Relaxed structures: P21/c Co2Al9(101) on P21/m Ir4Si5(100)

2 cells of Co2Al9(101) on 3 of Ir4Si5(100), with [10-1] along [010]; the film is strained by −0.4% and −0.7% in the plane and +0.5% along its normal. The learned potential PET-MAD placed the film on the substrate, for up to three pairs of terminations. DFT then relaxed up to 6 Å on each side of the interface, with the rest of the substrate held and the rest of the film rigid, and the same atoms of each slab alone.

The interface (90 Al, 20 Co, 48 Ir and 60 Si atoms), relaxed in r2SCAN+rVV10:
218
Lattice="10.8344 0 0 0 12.3462 0 0 0 36" pbc="T T F"
Si 0.902 3.706 6.515
Si 4.513 3.706 6.515
Si 8.125 3.706 6.515
Ir 2.706 5.266 6.948
Ir 6.318 5.266 6.948
Ir 9.929 5.266 6.948
Si 0.903 9.146 7.121
Si 4.514 9.146 7.121
Si 8.126 9.146 7.121
Ir 2.711 2.436 7.785
Ir 6.322 2.436 7.785
Ir 9.933 2.436 7.785
Ir 2.707 7.917 7.912
Ir 6.318 7.917 7.912
Ir 9.93 7.917 7.912
Ir 2.708 10.738 8.009
Ir 6.32 10.738 8.009
Ir 9.931 10.738 8.009
Si 0.902 6.217 8.242
Si 4.513 6.217 8.242
Si 8.125 6.217 8.242
Si 2.708 4.369 9.048
Si 6.319 4.369 9.048
Si 9.931 4.369 9.048
Si 2.708 0.534 9.171
Si 6.32 0.534 9.171
Si 9.931 0.534 9.171
Si 0.903 2.467 9.355
Si 4.515 2.467 9.355
Si 8.126 2.467 9.355
Si 0.904 11.123 9.375
Si 4.516 11.123 9.375
Si 8.127 11.123 9.375
Si 2.708 9.22 9.968
Si 6.319 9.22 9.968
Si 9.931 9.22 9.968
Ir 0.902 7.502 10.288
Ir 4.513 7.502 10.288
Ir 8.125 7.502 10.288
Ir 0.901 4.699 10.409
Ir 4.512 4.699 10.409
Ir 8.124 4.699 10.409
Ir 0.9 0.6 10.916
Ir 4.512 0.6 10.916
Ir 8.123 0.6 10.916
Si 2.708 6.4 11.437
Si 6.319 6.4 11.437
Si 9.931 6.4 11.437
Ir 0.901 10.073 11.452
Ir 4.512 10.073 11.452
Ir 8.124 10.073 11.452
Si 0.903 2.802 11.91
Si 4.514 2.802 11.91
Si 8.126 2.802 11.91
Si 2.701 11.609 12.224
Si 6.314 11.596 12.182
Si 9.939 11.605 12.202
Ir 2.707 4.314 12.739
Ir 9.94 4.317 12.731
Si 0.909 7.982 12.693
Si 4.51 7.976 12.681
Si 8.117 7.978 12.69
Ir 6.3 4.298 12.774
Ir 2.705 1.452 13.314
Ir 6.308 1.456 13.274
Ir 9.963 1.461 13.275
Ir 2.679 9.698 13.713
Ir 6.308 9.651 13.702
Ir 9.989 9.693 13.712
Ir 2.727 6.877 13.846
Ir 6.303 6.871 13.821
Ir 9.926 6.888 13.832
Si 8.119 5.149 14.151
Si 0.906 5.189 14.212
Si 4.509 5.158 14.262
Si 6.344 11.867 14.678
Si 2.68 3.312 14.845
Si 9.925 3.3 14.834
Si 2.736 11.908 14.822
Si 9.964 11.905 14.756
Si 8.129 1.502 14.928
Si 6.283 3.282 14.9
Si 4.514 1.502 15.01
Si 8.151 10.001 15.002
Si 0.901 1.544 15.065
Si 4.49 10.028 15.053
Si 0.921 10.062 15.137
Si 2.678 8.208 15.786
Si 9.958 8.235 15.797
Si 6.259 8.27 15.833
Ir 8.011 6.465 16.147
Ir 0.935 6.553 16.213
Ir 4.428 3.614 16.329
Ir 8.131 3.588 16.308
Ir 0.875 3.743 16.26
Ir 4.711 6.448 16.346
Ir 8.104 11.94 16.302
Ir 4.672 11.943 16.416
Ir 0.931 11.987 16.418
Si 9.898 5.193 17.17
Ir 8.202 9.19 17.226
Si 6.37 4.978 17.322
Ir 4.23 9.216 17.258
Si 2.749 5.488 17.351
Ir 0.945 9.162 17.352
Si 6.344 10.592 17.52
Si 9.979 10.916 17.714
Al 7.89 1.6 17.822
Si 2.783 11.429 17.843
Co 10.071 0.785 17.941
Co 9.915 7.247 17.925
Al 4.304 1.604 17.96
Al 7.592 7.128 18.447
Co 6.168 2.985 18.55
Al 2.071 3.369 18.58
Al 4.245 7.193 18.812
Al 1.227 6.991 18.873
Al 1.393 0.873 18.98
Al 10.103 2.943 19.007
Al 4.528 4.364 19.115
Co 6.034 8.838 19.077
Al 2.515 9.376 19.32
Al 4.816 10.897 19.365
Al 10.085 8.964 19.456
Al 7.591 4.332 19.683
Al 7.646 10.293 19.736
Al 9.197 0.179 19.943
Co 2.805 5.551 19.95
Al 6.456 0.841 19.966
Al 9.433 6.28 20.015
Co 2.817 11.666 20.203
Al 6.312 6.916 20.476
Al 0.723 4.795 20.58
Al 0.658 11.122 20.634
Al 5.655 3.05 21.153
Co 9.416 4.182 21.164
Co 9.394 10.392 21.25
Al 5.65 9.284 21.381
Al 2.919 3.603 21.511
Al 8.299 2.129 21.583
Al 8.319 8.268 21.662
Al 2.882 9.975 21.84
Al 4.737 11.937 21.803
Al 4.657 5.558 21.931
Al 0.174 2.545 21.987
Al 0.226 8.742 22.018
Al 1.999 6.694 22.051
Al 2.001 0.514 22.165
Al 7.397 5.163 22.308
Al 7.398 11.394 22.308
Co 6.354 1.179 22.612
Al 10.104 6.1 22.563
Al 10.052 12.315 22.571
Co 6.355 7.311 22.738
Al 4.201 1.886 23.102
Al 4.165 7.997 23.122
Co 2.035 2.569 23.56
Al 9.236 3.746 23.634
Co 2.018 8.716 23.633
Al 9.237 9.921 23.66
Al 6.43 3.144 24.005
Al 1.008 4.714 23.957
Al 6.43 9.317 24.005
Al 1.008 10.887 23.957
Al 8.217 1.16 24.287
Al 8.217 7.333 24.287
Al 3.671 4.242 24.367
Al 3.671 10.416 24.367
Al 5.459 0.074 24.621
Al 0.039 1.617 24.639
Al 5.459 6.247 24.621
Al 0.039 7.791 24.639
Al 2.664 0.677 24.97
Co 9.868 5.658 25.015
Al 2.664 6.85 24.97
Co 9.868 11.831 25.015
Al 7.695 4.931 25.431
Al 7.695 11.104 25.431
Al 1.817 3.03 26.029
Co 5.525 4.23 25.975
Al 1.817 9.203 26.029
Co 5.525 10.403 25.975
Al 4.488 2.115 26.326
Al 4.488 8.288 26.326
Al 9.901 3.582 26.373
Al 9.901 9.755 26.373
Al 0.837 5.653 26.636
Al 0.837 11.826 26.636
Al 7.184 2.563 26.701
Al 7.184 8.736 26.701
Al 8.992 0.552 26.967
Al 3.584 5.238 26.975
Al 8.992 6.725 26.967
Al 3.584 11.411 26.975
Al 6.221 6.141 27.288
Al 6.221 12.314 27.288
Co 2.522 1.167 27.482
Co 2.522 7.34 27.482
Al 0.382 1.828 28.062
Al 0.382 8.001 28.062
Co 9.047 2.519 28.391
Co 9.047 8.693 28.391
Al 5.311 3.851 28.491
Al 5.311 10.024 28.491
Al 2.659 3.289 28.627
Al 2.659 9.462 28.627
Al 7.904 4.576 28.735
Al 7.904 10.749 28.735
Al 4.416 1.098 28.947
Al 4.416 7.271 28.947
Al 10.565 4.307 29.025
Al 10.565 10.48 29.025
Al 1.887 5.829 29.194
Al 1.887 12.002 29.194
Al 6.989 1.757 29.316
Al 6.989 7.93 29.316
Al 9.418 0.501 29.642
Al 9.418 6.674 29.642

The strained slab of P21/c Co2Al9(101) alone (90 Al and 20 Co atoms), relaxed in r2SCAN+rVV10:
110
Lattice="10.8344 0 0 0 12.3462 0 0 0 25.6" pbc="T T F"
Co 10.211 0.944 7.071
Al 7.971 1.638 7.077
Co 10.168 7.084 7.089
Al 7.908 7.801 7.051
Co 5.909 2.509 7.893
Al 2.475 3.474 7.91
Co 5.839 8.722 7.891
Al 2.752 9.628 7.908
Al 4.866 4.603 8.212
Al 4.972 10.93 8.191
Al 1.379 1.061 8.418
Al 10.154 2.755 8.36
Al 1.391 7.292 8.37
Al 10.068 8.86 8.399
Al 7.498 4.036 8.562
Al 4.006 7.431 8.645
Al 7.503 10.194 8.575
Al 3.987 1.36 8.698
Al 9.164 6.163 8.884
Al 9.232 12.336 8.869
Al 6.577 0.604 9.135
Al 6.543 6.776 9.12
Co 2.879 5.467 9.2
Co 2.914 11.65 9.208
Al 0.661 4.902 9.421
Al 0.715 10.987 9.422
Co 9.398 4.106 10.112
Co 9.41 10.28 10.106
Al 5.683 2.895 10.249
Al 5.645 9.073 10.234
Al 8.351 1.984 10.58
Al 2.876 3.522 10.605
Al 8.325 8.167 10.596
Al 2.881 9.714 10.633
Al 4.733 5.504 10.837
Al 4.749 11.687 10.844
Al 0.264 2.45 10.914
Al 0.256 8.617 10.926
Al 1.997 0.369 11.166
Al 7.406 5.04 11.222
Al 1.991 6.554 11.154
Al 7.415 11.21 11.223
Al 10.067 5.997 11.508
Al 10.082 12.168 11.502
Co 6.394 0.996 11.632
Co 6.38 7.17 11.626
Al 4.195 1.711 12.053
Al 4.193 7.881 12.067
Co 2.04 2.437 12.579
Al 9.254 3.62 12.591
Co 2.041 8.608 12.581
Al 9.258 9.795 12.595
Al 1.019 4.577 12.906
Al 1.019 10.75 12.906
Al 6.441 3.007 12.954
Al 6.441 9.181 12.954
Al 8.228 1.023 13.236
Al 8.228 7.196 13.236
Al 3.682 4.106 13.316
Al 3.682 10.279 13.316
Al 0.05 1.481 13.588
Al 5.47 6.11 13.57
Al 0.05 7.654 13.588
Al 5.47 12.283 13.57
Al 2.675 0.54 13.919
Al 2.675 6.713 13.919
Co 9.879 5.522 13.964
Co 9.879 11.695 13.964
Al 7.706 4.794 14.381
Al 7.706 10.967 14.381
Co 5.536 4.093 14.924
Co 5.536 10.267 14.924
Al 1.827 2.893 14.979
Al 1.827 9.066 14.979
Al 4.498 1.978 15.275
Al 9.912 3.445 15.322
Al 4.498 8.152 15.275
Al 9.912 9.618 15.322
Al 0.848 5.517 15.585
Al 0.848 11.69 15.585
Al 7.195 2.426 15.651
Al 7.195 8.599 15.651
Al 9.003 0.415 15.916
Al 3.595 5.101 15.924
Al 9.003 6.588 15.916
Al 3.595 11.274 15.924
Al 6.231 6.004 16.238
Al 6.231 12.177 16.238
Co 2.532 1.03 16.431
Co 2.532 7.203 16.431
Al 0.393 1.691 17.012
Al 0.393 7.864 17.012
Co 9.057 2.383 17.34
Co 9.057 8.556 17.34
Al 5.322 3.714 17.441
Al 5.322 9.887 17.441
Al 2.67 3.152 17.576
Al 2.67 9.325 17.576
Al 7.915 4.439 17.684
Al 7.915 10.612 17.684
Al 4.426 0.961 17.897
Al 4.426 7.134 17.897
Al 10.576 4.17 17.974
Al 10.576 10.343 17.974
Al 1.897 5.692 18.143
Al 1.897 11.866 18.143
Al 7 1.62 18.265
Al 7 7.793 18.265
Al 9.429 0.364 18.591
Al 9.429 6.538 18.591

The interface (90 Al, 20 Co, 48 Ir and 60 Si atoms), relaxed in r2SCAN+rVV10:
218
Lattice="10.8344 0 0 0 12.3462 0 0 0 38.4" pbc="T T F"
Si 0.902 3.706 7.555
Si 4.513 3.706 7.555
Si 8.125 3.706 7.555
Ir 2.706 5.266 7.987
Ir 6.318 5.266 7.987
Ir 9.929 5.266 7.987
Si 0.903 9.146 8.161
Si 4.514 9.146 8.161
Si 8.126 9.146 8.161
Ir 2.711 2.436 8.824
Ir 6.322 2.436 8.824
Ir 9.933 2.436 8.824
Ir 2.707 7.917 8.951
Ir 6.318 7.917 8.951
Ir 9.93 7.917 8.951
Ir 2.708 10.738 9.049
Ir 6.32 10.738 9.049
Ir 9.931 10.738 9.049
Si 0.902 6.217 9.281
Si 4.513 6.217 9.281
Si 8.125 6.217 9.281
Si 2.708 4.369 10.087
Si 6.319 4.369 10.087
Si 9.931 4.369 10.087
Si 2.708 0.534 10.21
Si 6.32 0.534 10.21
Si 9.931 0.534 10.21
Si 0.903 2.467 10.394
Si 4.515 2.467 10.394
Si 8.126 2.467 10.394
Si 0.904 11.123 10.414
Si 4.516 11.123 10.414
Si 8.127 11.123 10.414
Si 2.708 9.22 11.007
Si 6.319 9.22 11.007
Si 9.931 9.22 11.007
Ir 0.902 7.502 11.327
Ir 4.513 7.502 11.327
Ir 8.125 7.502 11.327
Ir 0.901 4.699 11.448
Ir 4.512 4.699 11.448
Ir 8.124 4.699 11.448
Ir 0.9 0.6 11.955
Ir 4.512 0.6 11.955
Ir 8.123 0.6 11.955
Si 2.708 6.4 12.476
Si 6.319 6.4 12.476
Si 9.931 6.4 12.476
Ir 0.901 10.073 12.492
Ir 4.512 10.073 12.492
Ir 8.124 10.073 12.492
Si 0.903 2.802 12.949
Si 4.514 2.802 12.949
Si 8.126 2.802 12.949
Si 2.707 11.608 13.232
Si 6.313 11.598 13.237
Si 9.932 11.617 13.172
Ir 2.688 4.319 13.735
Si 0.901 7.977 13.727
Si 4.54 7.989 13.738
Si 8.112 7.973 13.729
Ir 6.325 4.319 13.817
Ir 9.927 4.311 13.857
Ir 2.706 1.449 14.298
Ir 6.333 1.453 14.3
Ir 9.96 1.48 14.271
Ir 2.726 9.714 14.719
Ir 9.939 9.677 14.682
Ir 6.309 9.693 14.771
Ir 2.726 6.87 14.868
Ir 6.345 6.886 14.903
Ir 9.911 6.875 14.872
Si 4.499 5.141 15.274
Si 0.892 5.214 15.287
Si 8.122 5.125 15.351
Si 9.967 11.883 15.643
Si 2.662 3.312 15.797
Si 2.731 11.924 15.848
Si 6.428 11.893 15.78
Si 6.213 3.277 15.924
Si 0.908 1.524 15.996
Si 4.494 1.511 15.994
Si 8.19 1.473 15.951
Si 9.98 3.28 16.005
Si 0.911 10.074 16.032
Si 4.496 10.044 16.129
Si 8.154 9.977 16.075
Si 2.656 8.197 16.765
Si 9.969 8.291 16.776
Si 6.229 8.227 16.949
Ir 4.311 3.649 17.312
Ir 0.797 6.512 17.349
Ir 4.595 6.481 17.289
Ir 8.032 3.454 17.357
Ir 8.407 11.892 17.435
Ir 0.797 12.004 17.366
Ir 4.686 12.001 17.426
Ir 1.084 3.629 17.512
Ir 8.296 6.312 17.509
Ir 8.134 9.04 18.201
Ir 1.012 9.278 18.243
Al 6.759 1.239 18.285
Si 6.311 5.138 18.321
Ir 4.147 9.198 18.299
Si 9.957 4.811 18.376
Si 2.734 5.465 18.451
Si 6.46 10.939 18.666
Si 2.75 11.325 18.728
Al 1.737 1.586 18.941
Si 9.954 10.6 18.89
Al 10.106 7.579 19.283
Co 6.019 3.124 19.407
Al 4.468 1.18 19.597
Al 2.329 7.794 19.567
Al 4.828 7.075 19.799
Al 8.352 2.761 19.939
Co 6.156 9.153 19.927
Al 7.527 7.175 19.965
Al 3.964 3.899 20.211
Al 1.171 4.154 20.163
Al 8.682 12.331 20.171
Al 1.232 10.247 20.547
Al 3.986 10.082 20.739
Al 9.331 5.249 20.771
Co 2.849 5.948 20.839
Co 2.67 12.263 20.793
Al 6.558 4.811 20.891
Al 8.564 9.468 20.865
Al 0.42 0.56 21.217
Al 6.512 11.081 21.179
Al 0.698 6.701 21.459
Al 5.827 2.428 21.721
Co 9.372 7.42 21.741
Co 9.221 1.439 21.879
Al 2.668 2.079 21.923
Al 5.853 8.63 22.122
Al 2.813 8.138 22.255
Al 4.553 0.069 22.468
Al 0.106 2.999 22.529
Al 8.264 3.489 22.481
Al 4.652 6.064 22.47
Al 0.043 9.144 22.668
Al 1.948 5.018 22.933
Al 7.37 6.505 22.877
Al 1.827 11.274 22.936
Al 7.313 0.423 23.009
Al 9.886 11.809 23.201
Co 6.263 4.447 23.319
Al 9.988 5.628 23.307
Co 6.232 10.679 23.447
Al 4.106 3.624 23.61
Al 4.069 9.953 23.734
Co 1.919 3.006 24.219
Al 9.058 8.045 24.217
Al 9.171 1.828 24.321
Co 1.938 9.188 24.297
Al 0.908 0.875 24.579
Al 6.262 2.431 24.634
Al 0.903 7.082 24.601
Al 6.29 8.655 24.709
Al 8.113 4.442 24.944
Al 8.113 10.615 24.944
Al 3.567 1.359 25.024
Al 3.567 7.533 25.024
Al 10.783 3.977 25.34
Al 5.366 5.523 25.305
Al 10.783 10.15 25.34
Al 5.366 11.696 25.305
Al 2.573 4.929 25.631
Al 2.573 11.102 25.631
Co 9.768 6.117 25.666
Co 9.768 12.291 25.666
Al 7.585 0.67 26.121
Al 7.585 6.843 26.121
Co 5.401 1.373 26.631
Co 5.401 7.546 26.631
Al 1.758 2.549 26.675
Al 1.758 8.722 26.675
Al 9.773 2 27.015
Al 4.395 3.501 27.005
Al 9.773 8.173 27.015
Al 4.395 9.675 27.005
Al 0.747 6.139 27.288
Al 0.747 12.312 27.288
Al 7.076 3.046 27.371
Al 7.076 9.219 27.371
Al 8.89 5.07 27.621
Al 8.89 11.243 27.621
Al 3.458 0.379 27.693
Al 3.458 6.552 27.693
Al 6.121 5.677 27.998
Al 6.121 11.85 27.998
Co 2.407 4.434 28.108
Co 2.407 10.607 28.108
Al 0.258 3.731 28.566
Al 0.258 9.904 28.566
Co 8.927 3.088 29.028
Co 8.927 9.261 29.028
Al 5.259 1.834 29.132
Al 5.259 8.007 29.132
Al 2.45 2.32 29.342
Al 2.45 8.493 29.342
Al 7.834 1.034 29.602
Al 7.834 7.208 29.602
Al 10.463 1.356 29.656
Al 4.286 4.433 29.651
Al 10.463 7.53 29.656
Al 4.286 10.606 29.651
Al 1.581 5.765 29.93
Al 1.581 11.938 29.93
Al 6.99 3.989 30.007
Al 6.99 10.162 30.007
Al 9.491 5.09 30.276
Co 5.894 6.036 30.326
Al 9.491 11.263 30.276
Co 5.894 12.209 30.326
Al 3.79 0.606 30.963
Al 3.79 6.779 30.963

The strained slab of P21/c Co2Al9(101) alone (90 Al and 20 Co atoms), relaxed in r2SCAN+rVV10:
110
Lattice="10.8344 0 0 0 12.3462 0 0 0 25.6" pbc="T T F"
Co 5.428 2.657 7.128
Co 5.427 8.859 7.139
Al 2.945 1.974 7.178
Al 2.904 8.165 7.173
Al 4.968 0.404 7.403
Al 4.96 6.621 7.405
Al 9.847 3.006 7.619
Al 9.869 9.162 7.614
Al 7.436 1.579 7.692
Al 7.44 7.779 7.675
Al 1.311 4.28 7.801
Al 1.31 10.472 7.797
Al 3.931 4.195 8.016
Al 6.609 4.52 8.069
Al 3.928 10.342 8.122
Al 6.621 10.698 8.086
Al 9.116 5.465 8.189
Al 9.145 11.626 8.191
Co 2.774 6.128 8.444
Al 0.631 0.747 8.521
Co 2.776 12.303 8.455
Al 0.624 6.892 8.552
Co 9.313 1.35 9.258
Co 9.312 7.524 9.263
Al 5.512 2.456 9.446
Al 5.54 8.618 9.46
Al 2.739 1.85 9.915
Al 8.247 3.43 9.883
Al 2.75 8.026 9.906
Al 8.258 9.61 9.883
Al 0.141 3.004 10.147
Al 4.635 6.073 10.079
Al 0.146 9.18 10.144
Al 4.641 12.267 10.097
Al 7.304 0.358 10.298
Al 7.298 6.53 10.291
Al 1.883 5.113 10.436
Al 1.881 11.292 10.44
Al 10.004 5.641 10.739
Al 10.01 11.819 10.739
Co 6.276 4.409 10.788
Co 6.279 10.584 10.79
Al 4.087 3.725 11.303
Al 4.085 9.9 11.295
Al 9.127 1.79 11.799
Co 1.918 3.01 11.802
Al 9.126 7.962 11.798
Co 1.918 9.181 11.801
Al 6.313 2.382 12.108
Al 0.92 7.047 12.148
Al 6.313 8.563 12.119
Al 0.92 0.874 12.154
Al 3.573 1.336 12.531
Al 8.119 4.419 12.451
Al 3.573 7.509 12.531
Al 8.119 10.592 12.451
Al 10.789 3.953 12.847
Al 5.372 5.499 12.811
Al 10.789 10.126 12.847
Al 5.372 11.672 12.811
Al 2.578 4.906 13.138
Al 2.578 11.079 13.138
Co 9.774 6.094 13.173
Co 9.774 12.267 13.173
Al 7.59 0.646 13.628
Al 7.59 6.82 13.628
Co 5.407 1.35 14.138
Co 5.407 7.523 14.138
Al 1.764 2.525 14.182
Al 1.764 8.698 14.182
Al 9.779 1.977 14.521
Al 4.401 3.478 14.512
Al 9.779 8.15 14.521
Al 4.401 9.651 14.512
Al 0.752 6.115 14.795
Al 0.752 12.288 14.795
Al 7.082 3.022 14.878
Al 7.082 9.195 14.878
Al 8.895 5.047 15.128
Al 8.895 11.22 15.128
Al 3.464 0.355 15.2
Al 3.464 6.529 15.2
Al 6.127 5.653 15.505
Al 6.127 11.826 15.505
Co 2.413 4.41 15.615
Co 2.413 10.583 15.615
Al 0.264 3.707 16.073
Al 0.264 9.88 16.073
Co 8.933 3.064 16.535
Co 8.933 9.237 16.535
Al 5.265 1.81 16.639
Al 5.265 7.983 16.639
Al 2.456 2.296 16.849
Al 2.456 8.469 16.849
Al 7.84 1.011 17.109
Al 7.84 7.184 17.109
Al 10.469 1.333 17.163
Al 4.292 4.41 17.158
Al 10.469 7.506 17.163
Al 4.292 10.583 17.158
Al 1.587 5.742 17.437
Al 1.587 11.915 17.437
Al 6.996 3.966 17.514
Al 6.996 10.139 17.514
Al 9.497 5.066 17.783
Co 5.899 6.012 17.833
Al 9.497 11.239 17.783
Co 5.899 12.185 17.833
Al 3.796 0.582 18.47
Al 3.796 6.755 18.47

The interface (90 Al, 20 Co, 48 Ir and 60 Si atoms), relaxed in r2SCAN+rVV10:
218
Lattice="10.8344 0 0 0 12.3462 0 0 0 36" pbc="T T F"
Si 0.902 3.706 6.58
Si 4.513 3.706 6.58
Si 8.125 3.706 6.58
Ir 2.706 5.266 7.013
Ir 6.318 5.266 7.013
Ir 9.929 5.266 7.013
Si 0.903 9.146 7.186
Si 4.514 9.146 7.186
Si 8.126 9.146 7.186
Ir 2.711 2.436 7.849
Ir 6.322 2.436 7.849
Ir 9.933 2.436 7.849
Ir 2.707 7.917 7.976
Ir 6.318 7.917 7.976
Ir 9.93 7.917 7.976
Ir 2.708 10.738 8.074
Ir 6.32 10.738 8.074
Ir 9.931 10.738 8.074
Si 0.902 6.217 8.307
Si 4.513 6.217 8.307
Si 8.125 6.217 8.307
Si 2.708 4.369 9.112
Si 6.319 4.369 9.112
Si 9.931 4.369 9.112
Si 2.708 0.534 9.235
Si 6.32 0.534 9.235
Si 9.931 0.534 9.235
Si 0.903 2.467 9.419
Si 4.515 2.467 9.419
Si 8.126 2.467 9.419
Si 0.904 11.123 9.439
Si 4.516 11.123 9.439
Si 8.127 11.123 9.439
Si 2.708 9.22 10.032
Si 6.319 9.22 10.032
Si 9.931 9.22 10.032
Ir 0.902 7.502 10.352
Ir 4.513 7.502 10.352
Ir 8.125 7.502 10.352
Ir 0.901 4.699 10.473
Ir 4.512 4.699 10.473
Ir 8.124 4.699 10.473
Ir 0.9 0.6 10.98
Ir 4.512 0.6 10.98
Ir 8.123 0.6 10.98
Si 2.708 6.4 11.501
Si 6.319 6.4 11.501
Si 9.931 6.4 11.501
Ir 0.901 10.073 11.517
Ir 4.512 10.073 11.517
Ir 8.124 10.073 11.517
Si 0.903 2.802 11.975
Si 4.514 2.802 11.975
Si 8.126 2.802 11.975
Si 6.317 11.609 12.205
Si 2.702 11.626 12.306
Si 9.939 11.614 12.287
Ir 2.724 4.338 12.824
Ir 6.286 4.325 12.832
Ir 9.943 4.277 12.823
Si 0.914 7.992 12.751
Si 4.485 7.997 12.765
Si 8.109 7.983 12.751
Ir 6.329 1.49 13.298
Ir 9.973 1.447 13.397
Ir 2.706 1.479 13.38
Ir 6.291 9.678 13.743
Ir 9.954 9.675 13.729
Ir 9.942 6.844 13.841
Ir 2.703 9.76 13.824
Ir 2.7 6.934 13.925
Ir 6.284 6.896 13.887
Si 8.114 5.132 14.171
Si 0.925 5.143 14.286
Si 4.495 5.187 14.337
Si 6.341 11.893 14.659
Si 2.711 3.309 14.934
Si 9.938 11.892 14.882
Si 2.775 11.963 14.936
Si 8.121 1.496 15.017
Si 6.321 3.303 14.953
Si 9.912 3.293 14.979
Si 8.133 9.985 15.043
Si 4.553 1.547 15.063
Si 4.53 10.111 15.142
Si 0.915 1.511 15.185
Si 0.866 10.049 15.17
Si 9.884 8.15 15.749
Si 6.287 8.247 15.916
Si 2.57 8.291 15.947
Ir 8.11 6.425 16.133
Ir 0.932 6.462 16.31
Ir 4.505 3.649 16.392
Ir 0.922 3.69 16.372
Ir 4.513 6.521 16.364
Ir 7.984 11.904 16.359
Ir 8.086 3.56 16.471
Ir 0.95 11.923 16.51
Ir 4.816 12.057 16.493
Si 6.336 5.28 17.285
Si 9.909 5.332 17.301
Ir 0.526 9.063 17.305
Ir 8.25 9.13 17.269
Ir 4.363 9.216 17.265
Si 2.736 5.342 17.461
Si 6.404 10.619 17.736
Si 9.913 11.1 17.749
Si 2.914 11.446 17.797
Al 8.257 1.434 17.945
Co 5.975 2.096 18.41
Al 2.194 3.047 18.519
Al 8.035 7.036 18.478
Al 10.277 2.933 18.711
Al 1.109 6.769 18.879
Al 4.025 7.152 18.914
Co 6.129 8.328 18.863
Al 2.315 9.274 18.947
Al 1.115 0.539 19.001
Al 4.748 4.035 19.003
Al 3.973 0.998 19.147
Al 7.61 3.728 19.278
Al 10.042 8.681 19.356
Al 4.738 10.205 19.525
Al 7.67 9.856 19.749
Al 6.622 0.181 19.816
Co 2.884 5.197 19.891
Al 9.584 5.754 19.87
Al 9.349 12.075 19.955
Al 6.272 6.259 20.089
Co 2.852 11.365 20.155
Al 0.815 4.408 20.603
Al 0.696 10.676 20.636
Al 5.693 2.433 20.924
Co 9.427 3.733 21.02
Al 2.985 3.033 21.248
Al 5.749 8.627 21.223
Co 9.414 9.9 21.266
Al 8.312 1.679 21.432
Al 8.371 7.71 21.479
Al 2.968 9.407 21.586
Al 0.175 2.031 21.725
Al 4.678 5.039 21.779
Al 4.745 11.456 21.774
Al 0.22 8.249 21.902
Al 2.06 6.237 22.011
Al 2.037 0.052 22.135
Al 7.415 4.619 22.054
Al 7.417 10.896 22.258
Co 6.393 0.683 22.504
Al 10.077 5.618 22.458
Co 6.394 6.746 22.522
Al 10.054 11.83 22.511
Al 4.242 1.443 22.985
Al 4.223 7.504 23.002
Co 2.053 2.098 23.382
Al 9.245 3.267 23.487
Co 2.065 8.241 23.457
Al 9.231 9.393 23.579
Al 1.041 4.213 23.796
Al 1.026 10.373 23.816
Al 6.449 2.661 23.869
Al 6.449 8.834 23.869
Al 8.236 0.677 24.151
Al 3.689 3.759 24.231
Al 8.236 6.85 24.151
Al 3.689 9.932 24.231
Al 0.064 1.13 24.479
Al 5.477 5.777 24.511
Al 0.064 7.304 24.479
Al 5.477 11.95 24.511
Al 2.705 0.219 24.845
Al 2.705 6.392 24.845
Co 9.899 5.17 24.855
Co 9.899 11.343 24.855
Al 7.725 4.458 25.346
Al 7.725 10.631 25.346
Al 1.814 2.518 25.923
Co 5.539 3.781 25.868
Al 1.814 8.691 25.923
Co 5.539 9.954 25.868
Al 9.951 3.075 26.22
Al 9.951 9.248 26.22
Al 4.508 1.661 26.339
Al 4.508 7.835 26.339
Al 7.176 2.086 26.527
Al 0.844 5.178 26.486
Al 7.176 8.259 26.527
Al 0.844 11.352 26.486
Al 9.077 0.165 26.722
Al 9.077 6.338 26.722
Al 3.557 4.723 26.778
Al 3.557 10.896 26.778
Al 6.271 5.74 27.185
Al 6.271 11.913 27.185
Co 2.517 0.638 27.392
Co 2.517 6.811 27.392
Al 0.368 1.253 28.122
Al 0.368 7.426 28.122
Co 9.044 2.026 28.195
Co 9.044 8.199 28.195
Al 2.684 2.698 28.51
Al 5.211 3.612 28.549
Al 7.879 3.986 28.486
Al 2.684 8.871 28.51
Al 5.211 9.785 28.549
Al 7.879 10.159 28.486
Al 10.527 3.868 28.836
Al 10.527 10.041 28.836
Al 4.406 0.446 28.937
Al 4.406 6.619 28.937
Al 1.966 5.195 29.023
Al 1.966 11.368 29.023
Al 6.876 1.565 29.229
Al 6.876 7.738 29.229
Al 8.908 6.148 29.441
Al 8.908 12.321 29.441
Co 6.414 5.488 29.504
Co 6.414 11.661 29.504
